Relaxed structures from a DFT study of the aqueous equilibrium [In(H2O)6]³⁺ + C2F3O2⁻ ⇌ [In(C2F3O2)(H2O)5]²⁺ + H2O; ligand, in any protonation state: trifluoroacetate

They can include metastable forms and fragments. Learned potentials proposed many of the starting structures.

A dissolved species (2 C, 3 F, 10 H, 1 In and 7 O atoms, charge +2, singlet), relaxed in B3LYP-D4 in a continuum of water:
23
pbc="F F F"
In 0.5 -0.015 0.68
O -1.009 -0.488 -0.78
C -1.385 0.235 -1.757
C -2.478 -0.468 -2.621
F -3.551 -0.779 -1.872
F -2.891 0.303 -3.631
F -2 -1.613 -3.141
O -1.005 1.357 -2.085
O 2.055 0.278 2.211
O -0.053 -1.884 1.7
O 2.028 -1.06 -0.526
O -0.997 0.977 1.971
O 0.851 1.941 -0.254
H 2.861 0.726 1.896
H 1.758 0.775 2.995
H -0.549 -2.511 1.144
H 0.686 -2.388 2.084
H 2.289 -0.595 -1.342
H 2.856 -1.272 -0.059
H -1.186 0.527 2.813
H -0.8 1.903 2.195
H 0.259 1.958 -1.055
H 1.761 2.094 -0.564

A dissolved species (2 C, 3 F, 12 H, 1 In and 8 O atoms, charge +2, singlet), relaxed in B3LYP-D4 in a continuum of water:
26
pbc="F F F"
In 0.418 0.164 0.578
O -2.395 -0.8 -1.189
C -1.351 -0.689 -1.83
C -1.381 -0.996 -3.36
F -0.845 0.015 -4.066
F -0.663 -2.104 -3.629
F -2.625 -1.196 -3.808
O -0.191 -0.358 -1.431
O -1.717 -0.137 1.334
O 1.8 1.496 -0.681
O 0.77 0.704 2.698
O -0.67 2.175 0.417
O 2.555 -0.594 0.819
O 0.332 -2.116 0.834
H -1.796 -0.855 1.985
H -2.205 -0.439 0.525
H 2.278 2.177 -0.178
H 1.327 1.973 -1.384
H 0.231 1.448 3.019
H 1.694 0.92 2.918
H -0.116 2.967 0.525
H -1.398 2.265 1.055
H 3.23 0.1 0.911
H 2.696 -1.196 1.571
H -0.551 -2.48 0.65
H 0.57 -2.443 1.719

A dissolved species (2 C, 3 F, 10 H, 1 In and 7 O atoms, charge +2, singlet), relaxed in B3LYP-D4 in a continuum of water:
23
pbc="F F F"
In 0.287 -0.746 -0.206
O -1 0.896 0.337
C -0.642 2.05 0.736
C -1.855 2.982 1.038
F -1.487 4.264 1.128
F -2.421 2.632 2.211
F -2.798 2.887 0.088
O 0.491 2.489 0.925
O 2.068 0.422 0.318
O 1.466 -2.511 -0.789
O -1.545 -1.913 -0.551
O 0.244 -1.502 1.869
O 0.29 -0.091 -2.317
H 2.711 0.54 -0.403
H 1.726 1.325 0.563
H 2.058 -2.375 -1.551
H 2.018 -2.885 -0.079
H -1.449 -2.682 -1.141
H -2.306 -1.405 -0.886
H -0.192 -2.365 1.986
H 1.112 -1.572 2.304
H 1.104 0.356 -2.609
H 0.12 -0.795 -2.969

A dissolved species (2 C, 3 F, 12 H, 1 In and 8 O atoms, charge +2, singlet), relaxed in B3LYP-D4 in a continuum of water:
26
pbc="F F F"
In 0.356 0.207 0.589
O -2.402 -0.76 -1.208
C -1.344 -0.685 -1.827
C -1.348 -0.996 -3.357
F -0.782 0.007 -4.051
F -0.643 -2.115 -3.611
F -2.586 -1.175 -3.829
O -0.181 -0.387 -1.406
O -1.769 -0.159 1.36
O 1.616 1.731 -0.6
O 0.773 0.767 2.68
O -0.831 2.151 0.41
O 2.506 -0.539 0.657
O 0.342 -2.069 1.014
H -1.836 -0.902 1.983
H -2.254 -0.44 0.544
H 2.135 1.318 -1.312
H 2.26 2.227 -0.065
H 0.289 1.553 2.992
H 1.713 0.926 2.881
H -0.31 2.958 0.264
H -1.434 2.339 1.148
H 3.173 0.13 0.887
H 2.668 -1.297 1.244
H -0.45 -2.501 0.651
H 0.34 -2.288 1.962

A dissolved species (2 C, 3 F, 10 H, 1 In and 7 O atoms, charge +2, singlet), relaxed in B3LYP-D4 in a continuum of water:
23
pbc="F F F"
In 0.291 -0.745 -0.208
O -0.995 0.898 0.337
C -0.636 2.049 0.741
C -1.849 2.982 1.04
F -1.475 4.26 1.164
F -2.441 2.612 2.193
F -2.772 2.913 0.068
O 0.498 2.485 0.934
O 2.074 0.42 0.313
O 1.466 -2.514 -0.787
O -1.544 -1.905 -0.555
O 0.267 -1.483 1.874
O 0.305 -0.086 -2.317
H 2.716 0.543 -0.408
H 1.733 1.322 0.565
H 2.06 -2.379 -1.547
H 2.016 -2.889 -0.075
H -1.448 -2.678 -1.14
H -2.301 -1.395 -0.896
H -0.354 -2.213 2.049
H 1.128 -1.766 2.229
H 1.126 0.355 -2.6
H 0.134 -0.786 -2.973

A dissolved species (2 C, 3 F, 10 H, 1 In and 7 O atoms, charge +2, singlet), relaxed in B3LYP-D4 in a continuum of water:
23
pbc="F F F"
In 0.282 -0.749 -0.203
O -1.004 0.889 0.349
C -0.648 2.049 0.729
C -1.864 2.975 1.041
F -1.502 4.259 1.13
F -2.422 2.621 2.215
F -2.811 2.877 0.095
O 0.485 2.498 0.895
O 2.063 0.424 0.309
O 1.461 -2.514 -0.79
O -1.546 -1.921 -0.551
O 0.237 -1.514 1.868
O 0.282 -0.092 -2.314
H 2.707 0.531 -0.414
H 1.724 1.332 0.541
H 2.052 -2.376 -1.552
H 2.015 -2.886 -0.08
H -1.448 -2.688 -1.144
H -2.31 -1.415 -0.882
H -0.026 -2.447 1.964
H 1.068 -1.412 2.365
H 1.095 0.356 -2.608
H 0.112 -0.798 -2.964

A dissolved species with 12 outer waters (2 C, 3 F, 34 H, 1 In and 19 O atoms, charge +2, singlet), relaxed in B3LYP-D4 in a continuum of water:
59
pbc="F F F"
In 0.031 0.808 0.482
O -0.378 2.93 0.929
C 0.467 3.85 1.129
C -0.204 5.243 1.335
F 0.695 6.217 1.516
F -1.013 5.226 2.412
F -0.958 5.572 0.269
O 1.698 3.786 1.18
O 2.176 1.16 0.878
O 0.635 -1.231 0.001
O -2.121 0.409 0.416
O -0.17 0.506 2.668
O 0.067 1.434 -1.595
H 2.803 0.857 0.143
H 2.266 2.141 0.981
H 0.006 -1.816 -0.499
H 0.968 -1.77 0.772
H -2.448 -0.142 -0.35
H -2.376 -0.103 1.234
H -0.933 -0.099 2.88
H 0.654 0.139 3.073
H 0.94 1.496 -2.075
H -0.576 1.016 -2.233
O 1.444 -2.638 2.125
H 1.86 -1.916 2.655
H 2.135 -3.302 1.979
O -2.989 -1.147 -1.567
H -3.897 -1.485 -1.538
H -2.384 -1.928 -1.534
O 2.342 1.6 -2.997
H 2.617 2.504 -3.214
H 2.275 1.113 -3.862
O 3.777 0.391 -1.035
H 3.328 0.781 -1.827
H 3.733 -0.57 -1.159
O 0.536 -1.548 -3.523
H 1.104 -1.241 -2.798
H -0.203 -0.893 -3.544
O 2.022 0.112 -5.24
H 1.539 -0.616 -4.788
H 2.837 -0.292 -5.578
O -4.444 -1.004 4.449
H -4.176 -1.201 5.361
H -5.127 -1.663 4.249
O -0.9 -2.85 -1.516
H -0.846 -3.809 -1.382
H -0.417 -2.652 -2.351
O -1.54 0.248 -3.351
H -1.966 0.767 -4.05
H -2.255 -0.206 -2.841
O -2.353 -0.995 2.672
H -2.054 -1.919 2.477
H -3.098 -1.043 3.318
O -1.255 -3.398 2.009
H -1.387 -3.505 1.054
H -0.302 -3.178 2.102
O 2.335 -0.326 3.24
H 2.905 -0.066 3.979
H 2.574 0.246 2.477

A dissolved species with 12 outer waters (2 C, 3 F, 36 H, 1 In and 20 O atoms, charge +2, singlet), relaxed in B3LYP-D4 in a continuum of water:
62
pbc="F F F"
In -0.189 -0.653 -0.634
O -3.124 -1.929 -2.114
C -2.144 -1.784 -2.853
C -2.305 -2.153 -4.362
F -1.976 -1.11 -5.147
F -1.494 -3.178 -4.688
F -3.558 -2.513 -4.665
O -0.982 -1.373 -2.579
O -2.259 -0.836 0.243
O 1.081 0.541 -2.029
O 0.162 0.462 1.239
O -1.439 1.259 -1.259
O 1.991 -1.256 -0.141
O -0.206 -2.866 -0.268
H -2.338 -1.335 1.099
H -2.793 -1.303 -0.439
H 2.06 0.36 -2.098
H 1.008 1.502 -1.836
H -0.514 1.172 1.478
H 1.077 0.863 1.248
H -0.888 2.074 -1.286
H -2.12 1.412 -0.585
H 2.444 -0.464 0.244
H 2.028 -1.946 0.562
H -1.094 -3.312 -0.22
H 0.323 -3.161 0.512
O 3.743 0.48 -2.293
H 3.8 1.354 -1.843
H 4.203 -0.138 -1.704
O 3.353 2.869 -0.954
H 2.438 3.142 -1.188
H 3.875 3.683 -0.894
O 1.532 -3.155 1.773
H 1.136 -2.626 2.507
H 2 -3.905 2.168
O -2.591 -4.13 -0.295
H -3.039 -3.538 -0.927
H -3.082 -4.022 0.534
O 0.069 4.874 -3.444
H 0.502 5.74 -3.377
H -0.872 5.08 -3.558
O -3.484 0.652 3.246
H -4.371 0.714 2.858
H -3.204 -0.28 3.093
O 0.173 -1.39 3.303
H 0.22 -0.657 2.644
H 0.425 -1.005 4.156
O 4.274 1.153 3.314
H 4.666 0.29 3.524
H 3.772 1.39 4.11
O 2.726 1.08 1.051
H 3.289 1.121 1.86
H 3.037 1.782 0.435
O -1.608 2.216 2.033
H -2.027 2.755 1.345
H -2.342 1.683 2.438
O -2.428 -1.86 2.704
H -1.5 -1.818 3.047
H -2.775 -2.735 2.932
O 0.564 3.204 -1.38
H 0.368 3.861 -2.101
H 0.408 3.665 -0.541
